Relaxed point defects in GaSiTe (R-3m)

Each is one defect in a periodic cell, named by the atoms that it adds and removes. Nearby atoms may have rearranged, and its site needn't be the most stable one. Unless it was free, the lattice is the bulk crystal's, which may come from another functional.

Si in place of one Te atom (Ga16Si17Te15, charge -1, atomic moments summing to 0.4 μB), relaxed in r2SCAN+rVV10:
48
Lattice="1.9911 -10.3463 0 -9.9557 -3.4488 0 0 -4.5983 -11.6228" pbc="T T T"
Si -7.974 -13.814 -11.263
Si -3.99 -13.804 -11.274
Si -5.985 -10.355 -11.264
Si -2 -10.36 -11.273
Si -3.985 -6.904 -11.262
Si -5.974 -17.251 -11.227
Si -0.016 -13.804 -11.24
Si -0.01 -6.914 -11.218
Ga -7.975 -13.831 -8.864
Ga -3.995 -13.835 -8.879
Ga -5.997 -10.374 -8.866
Ga -1.99 -10.38 -8.877
Ga -3.996 -6.938 -8.863
Ga 0.108 -13.896 -8.825
Ga -8.092 -6.994 -8.813
Ga -0.018 -6.804 -8.792
Si -0.006 -4.632 -7.886
Te -5.972 -14.986 -7.596
Te -7.973 -11.539 -7.592
Te -3.985 -11.53 -7.601
Te -0.007 -11.536 -7.596
Te -5.984 -8.081 -7.592
Te -1.997 -8.094 -7.59
Te -3.989 -4.629 -7.609
Te -7.985 -6.879 -4.053
Te -3.996 -6.881 -4.057
Te -0.003 -6.885 -4.054
Te -1.986 -3.445 -4.064
Te -7.975 -13.784 -4.046
Te -3.995 -13.789 -4.04
Te -5.975 -10.334 -4.043
Te -1.995 -10.341 -4.046
Ga -5.981 -8.031 -2.755
Ga -1.995 -8.037 -2.756
Ga -3.976 -4.585 -2.752
Ga -7.963 -11.488 -2.74
Ga -3.979 -11.491 -2.741
Ga 0.005 -11.497 -2.742
Ga -7.976 -4.586 -2.728
Ga -0.001 -4.594 -2.741
Si -3.994 -11.506 -0.351
Si -5.987 -8.054 -0.359
Si -1.999 -8.057 -0.365
Si -3.991 -4.603 -0.357
Si -7.973 -11.516 -0.348
Si -7.986 -4.602 -0.332
Si -0.009 -4.601 -0.346
Si -1.99 -1.155 -0.345

Te in place of one Ga atom (Ga15Si16Te17, charge +1), relaxed in r2SCAN+rVV10:
48
Lattice="1.9911 -10.3463 0 -9.9557 -3.4488 0 0 -4.5983 -11.6228" pbc="T T T"
Si -6.016 -17.201 -11.271
Si -7.982 -13.782 -11.259
Si -4.02 -13.771 -11.278
Si -0.023 -13.77 -11.26
Si -4.019 -6.87 -11.275
Si -2.051 -10.36 -11.231
Si -5.994 -10.333 -11.243
Si -0.02 -6.809 -11.199
Ga -4.002 -13.789 -8.877
Ga -0.012 -13.803 -8.864
Ga -5.989 -10.359 -8.851
Ga -8.006 -6.89 -8.872
Ga -4.019 -6.896 -8.881
Ga -7.994 -13.796 -8.85
Ga -2.02 -10.381 -8.83
Ga -0.011 -6.881 -8.807
Te -5.984 -14.937 -7.591
Te -7.972 -11.505 -7.554
Te -0.009 -11.516 -7.555
Te -2.03 -8.06 -7.599
Te -6 -8.047 -7.593
Te -3.995 -4.601 -7.585
Te -4.01 -11.512 -7.547
Te -0.018 -4.582 -7.536
Te -0.098 -7.319 -4.361
Te -7.696 -6.605 -4.238
Te -7.89 -13.825 -4.062
Te -3.902 -13.76 -4.072
Te -1.984 -10.447 -4.069
Te -6.011 -10.303 -4.08
Te -3.916 -6.919 -4.065
Te -1.896 -3.489 -3.989
Ga -8.008 -11.497 -2.828
Ga -4.004 -11.483 -2.758
Ga -1.969 -8.134 -2.768
Ga -5.94 -8 -2.793
Ga 0.069 -11.457 -2.726
Te 0.286 -4.748 -2.701
Ga -3.971 -4.649 -2.723
Ga -7.883 -4.511 -2.714
Si -8.015 -11.467 -0.41
Si -4.024 -11.467 -0.367
Si -6.01 -8.013 -0.385
Si -2.015 -8.047 -0.373
Si -7.97 -4.559 -0.326
Si -4.011 -4.577 -0.333
Si -2.019 -1.12 -0.336
Si -0.068 -4.528 -0.121

Te in place of one Ga atom (Ga15Si16Te17, charge +3), relaxed in r2SCAN+rVV10:
48
Lattice="1.9911 -10.3463 0 -9.9557 -3.4488 0 0 -4.5983 -11.6228" pbc="T T T"
Si -5.952 -17.245 -11.276
Si -7.919 -13.83 -11.259
Si -0.001 -13.808 -11.275
Si -5.953 -10.339 -11.273
Si -3.99 -6.887 -11.251
Si 0 -6.856 -11.272
Si -3.968 -13.809 -11.248
Si -2.029 -10.368 -11.229
Ga -0.018 -13.844 -8.878
Ga -5.959 -10.35 -8.871
Ga -7.941 -6.935 -8.882
Ga -7.976 -13.82 -8.807
Ga -3.968 -13.822 -8.846
Ga -2.011 -10.37 -8.798
Ga -3.998 -6.918 -8.847
Ga -0.01 -6.947 -8.846
Te -5.961 -14.992 -7.594
Te -7.949 -11.512 -7.594
Te -4.001 -11.527 -7.556
Te -0.004 -11.55 -7.58
Te -5.971 -8.073 -7.561
Te -1.993 -8.065 -7.555
Te -3.972 -4.626 -7.555
Te 0.011 -4.631 -7.613
Te -2.141 -3.312 -4.25
Te -7.974 -13.767 -4.097
Te -3.998 -13.745 -4.113
Te -5.973 -10.313 -4.11
Te -2.011 -10.295 -4.115
Te -0.001 -7.013 -4.146
Te -7.856 -6.827 -4.129
Te -3.994 -6.847 -4.088
Ga -3.983 -11.456 -2.768
Ga -0.022 -11.39 -2.765
Ga -4.041 -4.567 -2.764
Te -0.046 -4.556 -2.796
Ga -7.867 -11.505 -2.74
Ga -5.884 -8.086 -2.724
Ga -2.063 -8.053 -2.735
Ga -7.953 -4.489 -2.746
Si -3.973 -11.491 -0.364
Si -7.94 -4.596 -0.354
Si -3.975 -4.564 -0.357
Si -2.018 -1.157 -0.368
Si -7.963 -11.522 -0.344
Si -1.99 -8.054 -0.341
Si -5.947 -8.038 -0.325
Si 0.008 -4.607 -0.001

Te in place of one Ga atom (Ga15Si16Te17, charge -1), loosely relaxed in r2SCAN+rVV10:
48
Lattice="1.9911 -10.3463 0 -9.9557 -3.4488 0 0 -4.5983 -11.6228" pbc="T T T"
Si 0.09 -9.107 -11.604
Si -5.999 -17.189 -11.257
Si 0.002 -13.771 -11.289
Si -3.95 -13.749 -11.313
Si -5.923 -10.311 -11.284
Si -1.967 -10.31 -11.258
Si -3.987 -6.864 -11.306
Si -0.007 -6.783 -11.155
Si -7.892 -13.803 -11.108
Ga -3.97 -13.794 -8.903
Ga 0 -13.777 -8.882
Ga -5.931 -10.352 -8.896
Ga -1.99 -10.368 -8.871
Ga -7.993 -6.873 -8.86
Ga -4.007 -6.885 -8.922
Ga -0.013 -6.851 -8.778
Ga -7.87 -13.848 -8.746
Te -7.916 -11.479 -7.583
Te -3.972 -11.517 -7.565
Te -5.976 -8.052 -7.606
Te -2.046 -8.056 -7.605
Te -3.976 -4.604 -7.6
Te -5.873 -14.974 -7.47
Te 0.002 -11.482 -7.549
Te -0.005 -4.542 -7.512
Te -0.092 -7.424 -4.598
Te -2.169 -3.316 -4.343
Te -3.996 -6.85 -4.052
Te -4.065 -13.854 -3.995
Te -7.954 -13.797 -3.996
Te -2.102 -10.408 -4.018
Te -6.028 -10.299 -4.048
Te -8.018 -6.865 -3.971
Ga -1.954 -8.051 -2.884
Ga -0.021 -11.568 -2.841
Ga -4.068 -11.536 -2.755
Ga -8.133 -11.35 -2.835
Ga -3.878 -4.511 -2.837
Ga -5.953 -8.015 -2.749
Ga -8.043 -4.574 -2.661
Te 0.315 -5.065 -2.434
Si -1.949 -7.992 -0.451
Si -4.009 -11.464 -0.372
Si -7.992 -11.441 -0.4
Si -3.937 -4.553 -0.423
Si -1.995 -1.123 -0.413
Si -5.974 -8.02 -0.345
Si -7.952 -4.558 -0.285

Te in place of one Ga atom (Ga15Si16Te17, charge -3), relaxed in r2SCAN+rVV10:
48
Lattice="1.9911 -10.3463 0 -9.9557 -3.4488 0 0 -4.5983 -11.6228" pbc="T T T"
Si -0.03 -9.171 -11.591
Si -6.002 -17.229 -11.272
Si -0.004 -13.811 -11.265
Si -4.009 -13.74 -11.275
Si -6.003 -10.344 -11.314
Si -3.992 -6.887 -11.284
Si -7.945 -13.804 -11.187
Si -2.065 -10.349 -11.208
Si -0.016 -6.848 -11.138
Ga -0.002 -13.815 -8.862
Ga -3.994 -13.739 -8.88
Ga -5.981 -10.379 -8.93
Ga -8.002 -6.864 -8.867
Ga -3.966 -6.883 -8.902
Ga -7.915 -13.802 -8.827
Ga -2.051 -10.316 -8.83
Ga -0.018 -6.779 -8.763
Te -5.96 -8.072 -7.659
Te -7.959 -11.475 -7.553
Te -0.026 -11.482 -7.592
Te -4.011 -4.595 -7.566
Te -5.94 -14.911 -7.526
Te -4.017 -11.474 -7.504
Te -2.013 -8.017 -7.521
Te 0 -4.499 -7.437
Te -7.395 -6.55 -4.761
Te 0 -6.973 -4.209
Te -2.141 -3.416 -4.247
Te -7.991 -13.835 -4.028
Te -6.023 -10.323 -3.974
Te -4.065 -13.684 -3.905
Te -2.01 -10.258 -3.926
Te -3.983 -6.926 -3.922
Ga -0.014 -11.62 -2.822
Ga -8.074 -11.482 -2.803
Ga -6.304 -7.955 -2.814
Ga -8.058 -4.834 -2.823
Ga -3.966 -4.545 -2.829
Ga -3.984 -11.409 -2.684
Ga -1.885 -7.898 -2.742
Te -9.242 -7.534 -2.28
Si -7.998 -11.474 -0.382
Si -6.029 -8.034 -0.415
Si -8.008 -4.61 -0.399
Si -4.011 -4.584 -0.408
Si -1.995 -1.17 -0.396
Si -4.012 -11.448 -0.3
Si -1.985 -8.021 -0.343

Te in place of one Ga atom (Ga15Si16Te17, charge +2, atomic moments summing to 0.6 μB), relaxed in r2SCAN+rVV10:
48
Lattice="1.9911 -10.3463 0 -9.9557 -3.4488 0 0 -4.5983 -11.6228" pbc="T T T"
Si -5.945 -17.254 -11.257
Si -3.959 -13.811 -11.254
Si 0.018 -13.819 -11.276
Si -5.939 -10.343 -11.272
Si -3.979 -6.902 -11.26
Si 0.013 -6.874 -11.256
Si -7.865 -13.851 -11.201
Si -2.006 -10.365 -11.249
Ga -3.974 -13.824 -8.859
Ga -0.006 -13.834 -8.879
Ga -5.956 -10.358 -8.871
Ga -7.947 -6.929 -8.863
Ga -3.992 -6.928 -8.865
Ga -7.922 -13.841 -8.801
Ga -1.996 -10.361 -8.837
Ga 0.001 -6.938 -8.844
Te -7.941 -11.52 -7.578
Te -3.977 -11.527 -7.572
Te 0.007 -11.529 -7.596
Te -5.963 -8.078 -7.558
Te -1.989 -8.067 -7.563
Te -3.974 -4.634 -7.581
Te 0.008 -4.628 -7.588
Te -5.933 -14.999 -7.538
Te -2.334 -3.205 -4.382
Te -8.002 -13.77 -4.083
Te -4.05 -13.76 -4.1
Te -5.97 -10.312 -4.097
Te -2.031 -10.272 -4.097
Te 0.013 -6.988 -4.101
Te -7.899 -6.843 -4.075
Te -4 -6.83 -4.089
Ga -3.987 -11.466 -2.765
Ga -0.055 -11.436 -2.784
Ga -4.025 -4.525 -2.799
Ga -7.872 -11.505 -2.734
Ga -5.893 -8.069 -2.725
Ga -2.067 -8.032 -2.738
Ga -7.993 -4.498 -2.732
Te -0.099 -4.542 -2.721
Si -3.97 -11.498 -0.368
Si -3.961 -4.575 -0.393
Si -2.001 -1.17 -0.382
Si -7.944 -11.524 -0.343
Si -1.973 -8.057 -0.347
Si -5.936 -8.042 -0.336
Si -7.94 -4.604 -0.346
Si 0.072 -4.636 -0.051

Te in place of one Ga atom (Ga15Si16Te17, charge -2, atomic moments summing to 0.5 μB), loosely relaxed in r2SCAN+rVV10:
48
Lattice="1.9911 -10.3463 0 -9.9557 -3.4488 0 0 -4.5983 -11.6228" pbc="T T T"
Si -6 -17.271 -11.3
Si -4.027 -13.758 -11.27
Si -0.007 -13.824 -11.252
Si -6.001 -10.355 -11.307
Si -3.991 -6.895 -11.273
Si -7.942 -13.816 -11.16
Si -2.084 -10.36 -11.182
Si -0.023 -6.884 -11.166
Ga -4.004 -13.755 -8.875
Ga -0.01 -13.815 -8.85
Ga -5.989 -10.387 -8.913
Ga -7.996 -6.914 -8.889
Ga -3.976 -6.883 -8.886
Ga -7.932 -13.809 -8.801
Ga -2.055 -10.33 -8.804
Ga -0.016 -6.831 -8.786
Te -5.951 -14.953 -7.559
Te -0.029 -11.492 -7.565
Te -5.963 -8.082 -7.642
Te -4.015 -4.595 -7.56
Te -7.966 -11.487 -7.532
Te -4.028 -11.494 -7.501
Te -2.014 -8.022 -7.517
Te -0.003 -4.546 -7.473
Te -7.404 -6.506 -4.724
Te -2.192 -3.357 -4.32
Te 0.01 -6.818 -4.051
Te -8.002 -13.787 -4.043
Te -4.007 -13.631 -3.958
Te -6.003 -10.298 -3.989
Te -1.978 -10.207 -3.951
Te -3.968 -6.895 -3.94
Ga -7.984 -4.712 -2.879
Ga -0.01 -11.6 -2.826
Ga -8.013 -11.468 -2.765
Ga -6.265 -7.929 -2.821
Ga -3.948 -4.521 -2.829
Ga -3.957 -11.37 -2.697
Ga -1.93 -7.891 -2.693
Te 0.624 -4.199 -2.357
Si -7.992 -11.487 -0.356
Si -6.035 -8.04 -0.41
Si -8.008 -4.651 -0.43
Si -4.013 -4.588 -0.407
Si -1.996 -1.176 -0.4
Si -4.007 -11.465 -0.314
Si -1.997 -8.036 -0.309
Si -0.041 -4.628 -0.006

Te in place of one Si atom (Ga16Si15Te17, charge -2), loosely relaxed in r2SCAN+rVV10:
48
Lattice="1.9911 -10.3463 0 -9.9557 -3.4488 0 0 -4.5983 -11.6228" pbc="T T T"
Si -5.993 -17.295 -11.338
Si -4.039 -13.801 -11.335
Si -0.046 -13.731 -11.281
Si -6.082 -10.392 -11.312
Te -0.142 -9.272 -11.302
Si -4.045 -6.881 -11.342
Si -7.671 -14.007 -11.165
Si -0.041 -6.566 -11.234
Si -2.448 -10.595 -11.109
Ga -4.038 -6.912 -8.956
Ga -4.067 -13.804 -8.913
Ga -0.026 -13.812 -8.882
Ga -6.024 -10.442 -8.91
Ga -8.036 -6.954 -8.918
Ga -0.05 -6.846 -8.873
Ga -7.948 -13.882 -8.806
Ga -2.156 -10.46 -8.767
Te -5.996 -8.118 -7.667
Te -8.04 -11.531 -7.593
Te -2.057 -8.07 -7.637
Te -4.027 -4.624 -7.633
Te -5.947 -15.038 -7.525
Te -0.059 -11.531 -7.544
Te -0.048 -4.569 -7.497
Te -4.136 -11.598 -7.433
Te -7.664 -6.696 -4.455
Te -7.904 -13.762 -4.082
Te -5.946 -10.288 -4.087
Te -3.874 -6.856 -4.098
Te 0.067 -6.856 -4.116
Te -3.843 -13.698 -4.05
Te -1.935 -10.278 -4.034
Te -1.741 -3.483 -3.811
Ga -5.976 -7.93 -2.876
Ga -7.852 -4.613 -2.882
Ga 0.071 -11.465 -2.756
Ga -7.944 -11.447 -2.814
Ga -3.945 -11.412 -2.761
Ga -1.878 -7.944 -2.777
Ga -3.861 -4.581 -2.75
Ga 0.638 -4.554 -2.532
Si -6.011 -8.052 -0.47
Si -8 -4.62 -0.46
Si -7.962 -11.542 -0.417
Si -4.07 -11.47 -0.37
Si -2.047 -8.072 -0.388
Si -4.143 -4.612 -0.366
Si -2.075 -1.041 -0.37

Te in place of one Si atom (Ga16Si15Te17, charge -4), loosely relaxed in r2SCAN+rVV10:
48
Lattice="1.9911 -10.3463 0 -9.9557 -3.4488 0 0 -4.5983 -11.6228" pbc="T T T"
Si -7.938 -13.841 -11.571
Si -5.943 -17.331 -11.257
Si -3.854 -13.791 -11.3
Si 0.041 -13.711 -11.28
Si -6.031 -10.442 -11.274
Te -0.726 -8.504 -11.313
Si -3.949 -6.911 -11.269
Si -2.324 -10.432 -11.177
Si 0.022 -5.548 -10.894
Ga -8.02 -13.824 -9.161
Ga -3.971 -13.812 -8.894
Ga 0.079 -13.823 -8.867
Ga -5.993 -10.385 -8.88
Ga -3.994 -6.925 -8.875
Ga -0.086 -6.847 -8.883
Ga -2.144 -10.405 -8.801
Ga -8.079 -6.962 -8.849
Te -8.027 -11.549 -7.699
Te -5.995 -14.947 -7.641
Te -0.021 -11.473 -7.647
Te -5.997 -8.079 -7.578
Te -3.954 -4.611 -7.577
Te -2.049 -8.071 -7.506
Te -4.084 -11.58 -7.449
Te -0.026 -4.519 -7.309
Te 0.077 -7.073 -4.221
Te -7.905 -13.919 -4.076
Te -3.903 -6.902 -4.061
Te -3.968 -13.819 -4.047
Te -5.908 -10.387 -4.002
Te -1.959 -10.382 -4.017
Te -7.938 -7.009 -3.959
Te -1.863 -3.569 -3.882
Ga -7.956 -11.59 -2.796
Ga -1.861 -8.028 -2.785
Ga -7.918 -4.712 -2.763
Ga 0.051 -11.601 -2.746
Ga -3.912 -11.548 -2.685
Ga -5.879 -8.043 -2.746
Ga -3.929 -4.593 -2.743
Ga 0.448 -5.08 -1.993
Si -7.87 -11.551 -0.389
Si -5.888 -8.144 -0.356
Si -1.924 -7.98 -0.371
Si -7.911 -4.636 -0.38
Si -4.159 -4.606 -0.352
Si -2.041 -1.032 -0.365
Si -3.955 -11.487 -0.279

Te in place of one Si atom (Ga16Si15Te17, charge +1, atomic moments summing to 0.3 μB), relaxed in r2SCAN+rVV10:
48
Lattice="1.9911 -10.3463 0 -9.9557 -3.4488 0 0 -4.5983 -11.6228" pbc="T T T"
Si -5.937 -17.246 -11.22
Si -7.696 -13.95 -11.152
Si -3.964 -13.828 -11.221
Si -0.004 -13.762 -11.219
Si -2.265 -10.522 -11.16
Si -6.003 -10.362 -11.215
Si -3.999 -6.887 -11.231
Si 0.013 -6.58 -11.167
Ga -7.942 -13.835 -8.775
Ga -3.985 -13.819 -8.821
Ga -0.007 -13.818 -8.822
Ga -5.975 -10.376 -8.818
Ga -2.027 -10.391 -8.79
Ga -7.968 -6.922 -8.821
Ga -4.012 -6.907 -8.839
Ga -0.005 -6.885 -8.8
Te -2 -8.067 -7.57
Te -5.949 -14.984 -7.498
Te -7.976 -11.522 -7.538
Te -4 -11.54 -7.493
Te -0.003 -11.515 -7.535
Te -5.971 -8.084 -7.53
Te -3.975 -4.622 -7.527
Te 0.001 -4.597 -7.501
Te 0.011 -6.929 -4.06
Te -7.905 -6.849 -4.064
Te -7.96 -13.773 -4.032
Te -3.983 -13.758 -4.03
Te -5.965 -10.323 -4.05
Te -2 -10.319 -4.034
Te -3.976 -6.871 -4.038
Te -2.047 -3.388 -4.027
Ga 0.012 -4.574 -3.004
Ga -7.922 -11.477 -2.734
Ga -3.978 -11.468 -2.721
Ga 0.006 -11.432 -2.721
Ga -5.942 -8.048 -2.736
Ga -1.998 -8.031 -2.733
Ga -7.952 -4.558 -2.733
Ga -4.008 -4.595 -2.717
Si -7.931 -11.553 -0.34
Si -3.996 -11.487 -0.327
Si -2.01 -8.097 -0.341
Si -5.904 -8.043 -0.341
Si -7.928 -4.556 -0.34
Si -4.062 -4.584 -0.325
Te 0 -4.598 -0.298
Si -2.043 -1.084 -0.329

Te in place of one Si atom (Ga16Si15Te17, charge -1, atomic moments summing to 0.3 μB), loosely relaxed in r2SCAN+rVV10:
48
Lattice="1.9911 -10.3463 0 -9.9557 -3.4488 0 0 -4.5983 -11.6228" pbc="T T T"
Si -6.001 -17.274 -11.326
Si -4.044 -13.807 -11.327
Si -0.046 -13.748 -11.273
Si -6.063 -10.376 -11.296
Si -4.032 -6.887 -11.319
Si -7.727 -13.964 -11.175
Te -0.117 -9.228 -11.236
Si -0.037 -6.555 -11.194
Si -2.395 -10.565 -11.12
Ga -4.058 -13.807 -8.908
Ga -0.028 -13.814 -8.876
Ga -6.025 -10.42 -8.898
Ga -8.036 -6.95 -8.908
Ga -4.037 -6.916 -8.934
Ga -7.943 -13.88 -8.793
Ga -2.142 -10.442 -8.758
Ga -0.055 -6.841 -8.825
Te -6.003 -8.104 -7.653
Te -8.025 -11.526 -7.588
Te -0.056 -11.534 -7.55
Te -2.062 -8.065 -7.611
Te -4.026 -4.623 -7.632
Te -5.942 -15.032 -7.53
Te -4.129 -11.591 -7.459
Te -0.047 -4.556 -7.492
Te -7.702 -6.718 -4.427
Te 0.052 -6.883 -4.158
Te -7.904 -13.772 -4.084
Te -3.856 -13.708 -4.057
Te -5.948 -10.3 -4.074
Te -3.884 -6.859 -4.095
Te -1.935 -10.296 -4.039
Te -1.742 -3.502 -3.836
Ga -5.978 -7.941 -2.884
Ga -7.859 -4.612 -2.886
Ga -7.963 -11.455 -2.833
Ga 0.073 -11.487 -2.784
Ga -3.941 -11.426 -2.77
Ga -1.885 -7.958 -2.799
Ga -3.865 -4.577 -2.774
Ga 0.612 -4.612 -2.569
Si -6.008 -8.036 -0.477
Si -7.981 -4.596 -0.464
Si -7.982 -11.534 -0.434
Si -4.047 -11.485 -0.38
Si -2.053 -8.085 -0.406
Si -4.117 -4.6 -0.39
Si -2.07 -1.062 -0.397

One interstitial Ga atom (Ga33Si32Te32, charge +2, atomic moments summing to 0.6 μB), relaxed in r2SCAN+rVV10:
97
Lattice="7.9646 -4.5983 -11.6228 0 9.1967 -11.6228 7.9646 4.5983 11.6228" pbc="T T T"
Te 7.983 4.582 -19.195
Te 7.94 2.314 -15.677
Te 5.956 5.761 -15.683
Te 9.904 5.744 -15.59
Ga 7.942 -2.279 -14.379
Ga 5.936 1.172 -14.392
Ga 9.928 1.164 -14.382
Ga 3.965 4.592 -14.401
Ga 1.971 8.061 -14.384
Ga 5.948 8.061 -14.384
Ga 7.861 4.568 -14.334
Ga 11.922 4.577 -14.342
Ga 9.896 8.082 -14.339
Ga 13.941 8.083 -14.339
Si 7.958 -2.298 -11.986
Si 5.958 1.157 -11.996
Si 9.951 1.153 -11.988
Si 3.982 4.588 -12.003
Si 11.943 4.594 -11.955
Si 1.988 8.043 -11.989
Si 5.975 8.044 -11.992
Si 9.948 8.049 -11.954
Si 13.937 8.049 -11.953
Si 7.952 4.595 -11.947
Si 7.953 0.005 -11.299
Si 9.952 3.442 -11.254
Si 3.985 6.887 -11.299
Si 7.957 6.897 -11.255
Si 11.945 6.896 -11.256
Si 5.962 3.443 -11.244
Ga 7.885 0.034 -8.911
Ga 9.966 3.43 -8.86
Ga 4 6.793 -8.913
Ga 7.979 6.873 -8.862
Ga 11.966 6.878 -8.861
Ga 5.966 3.426 -8.847
Te 9.928 -1.138 -7.677
Te 4.004 9.149 -7.656
Te 5.98 -1.163 -7.56
Te 7.969 2.287 -7.562
Te 11.966 2.292 -7.569
Te 2.009 5.732 -7.571
Te 5.983 5.735 -7.563
Te 9.969 5.733 -7.569
Te 13.958 5.735 -7.572
Te 7.987 9.178 -7.569
Te 11.965 9.181 -7.571
Te 3.991 2.289 -7.518
Te 3.963 0.015 -4.051
Te 7.942 0.019 -4.053
Te 1.97 3.462 -4.051
Te 5.959 3.464 -4.053
Te 9.945 3.461 -4.06
Te 13.919 3.465 -4.052
Te 3.961 6.905 -4.053
Te 7.959 6.909 -4.06
Te 11.937 6.907 -4.104
Te 9.949 10.361 -4.062
Te 11.925 0.047 -3.967
Te 6.001 10.335 -3.945
Ga 3.962 2.319 -2.761
Ga 7.949 2.323 -2.76
Ga 5.961 5.767 -2.763
Ga 9.963 5.77 -2.775
Ga 11.929 2.403 -2.71
Ga 8.044 9.162 -2.711
Si 3.984 2.301 -0.367
Si 7.971 2.3 -0.368
Si 5.976 5.754 -0.368
Si 9.967 5.754 -0.378
Si 11.944 2.31 -0.324
Si 7.975 9.191 -0.324
Si 1.991 1.148 0.331
Si 5.98 1.147 0.332
Si 3.985 4.602 0.333
Si 7.976 4.602 0.324
Si 9.954 1.153 0.369
Si 13.94 1.154 0.367
Si 11.947 4.608 0.381
Si 5.978 8.044 0.366
Si 9.97 8.04 0.374
Si 7.97 11.495 0.363
Ga 1.987 1.114 2.717
Ga 6.032 1.115 2.717
Ga 4.007 4.62 2.719
Ga 8.068 4.629 2.712
Ga 9.98 1.136 2.762
Ga 13.957 1.136 2.762
Ga 11.963 4.605 2.779
Ga 6 8.032 2.759
Ga 9.993 8.025 2.77
Ga 7.986 11.476 2.756
Te 6.025 3.453 3.968
Te 9.972 3.435 4.061
Te 7.988 6.883 4.054
Ga 3.982 2.298 5.812
Te 7.946 4.615 7.572

Si in place of one Ga atom (Ga31Si33Te32, charge +1), relaxed in r2SCAN+rVV10:
96
Lattice="7.9646 -4.5983 -11.6228 0 9.1967 -11.6228 7.9646 4.5983 11.6228" pbc="T T T"
Te 7.964 4.59 -19.209
Te 7.964 2.357 -15.577
Te 6.015 5.733 -15.579
Te 9.907 5.732 -15.581
Ga 7.96 -2.285 -14.366
Si 7.957 4.609 -14.372
Ga 1.976 8.071 -14.366
Ga 13.932 8.064 -14.366
Ga 5.918 1.138 -14.341
Ga 10 1.134 -14.338
Ga 3.929 4.58 -14.338
Ga 11.984 4.58 -14.339
Ga 5.965 8.118 -14.342
Ga 9.942 8.113 -14.343
Si 7.964 -2.299 -11.982
Si 5.97 1.142 -11.965
Si 9.961 1.138 -11.961
Si 3.966 4.603 -11.96
Si 7.964 4.601 -12.007
Si 11.962 4.601 -11.962
Si 1.986 8.054 -11.982
Si 5.961 8.062 -11.963
Si 9.961 8.058 -11.966
Si 13.941 8.053 -11.982
Si 7.966 -0.007 -11.257
Si 5.968 3.446 -11.285
Si 9.964 3.446 -11.287
Si 3.973 6.903 -11.257
Si 7.963 6.907 -11.287
Si 11.955 6.902 -11.262
Ga 7.971 -0.021 -8.87
Ga 6 3.448 -8.892
Ga 9.939 3.45 -8.894
Ga 3.98 6.885 -8.87
Ga 7.968 6.867 -8.894
Ga 11.961 6.885 -8.874
Te 5.973 -1.166 -7.58
Te 9.96 -1.166 -7.577
Te 3.994 2.294 -7.619
Te 7.967 2.291 -7.591
Te 11.937 2.299 -7.619
Te 1.986 5.742 -7.574
Te 5.977 5.739 -7.59
Te 9.955 5.741 -7.595
Te 13.947 5.741 -7.575
Te 3.978 9.185 -7.576
Te 7.969 9.177 -7.614
Te 11.953 9.185 -7.578
Te 3.977 0.004 -4.054
Te 11.942 0.002 -4.053
Te 1.978 3.469 -4.059
Te 13.949 3.466 -4.057
Te 5.956 10.361 -4.053
Te 9.965 10.367 -4.05
Te 7.958 0.018 -4.042
Te 5.975 3.465 -4.044
Te 9.951 3.464 -4.044
Te 3.989 6.902 -4.039
Te 7.964 6.915 -4.045
Te 11.939 6.907 -4.042
Ga 11.937 2.321 -2.751
Ga 3.982 2.324 -2.749
Ga 7.959 2.33 -2.735
Ga 5.987 5.758 -2.733
Ga 9.936 5.759 -2.735
Ga 7.957 9.21 -2.745
Si 3.975 2.298 -0.361
Si 11.952 2.299 -0.363
Si 7.965 9.208 -0.358
Si 7.963 2.3 -0.349
Si 5.975 5.751 -0.347
Si 9.956 5.753 -0.349
Si 1.989 1.15 0.362
Si 13.941 1.15 0.36
Si 5.969 1.161 0.373
Si 9.961 1.159 0.366
Si 3.992 4.59 0.37
Si 7.967 4.598 0.365
Si 11.942 4.591 0.365
Si 5.988 8.046 0.373
Si 9.944 8.047 0.375
Si 7.965 11.501 0.362
Ga 1.995 1.134 2.746
Ga 13.942 1.134 2.743
Ga 7.97 11.485 2.746
Ga 5.967 1.147 2.758
Ga 9.973 1.146 2.752
Ga 3.996 4.573 2.755
Ga 7.969 4.584 2.753
Ga 11.945 4.571 2.75
Ga 5.999 8.036 2.758
Ga 9.942 8.037 2.759
Te 5.982 3.441 4.059
Te 9.953 3.441 4.056
Te 7.967 6.877 4.063
Te 7.955 4.613 7.575
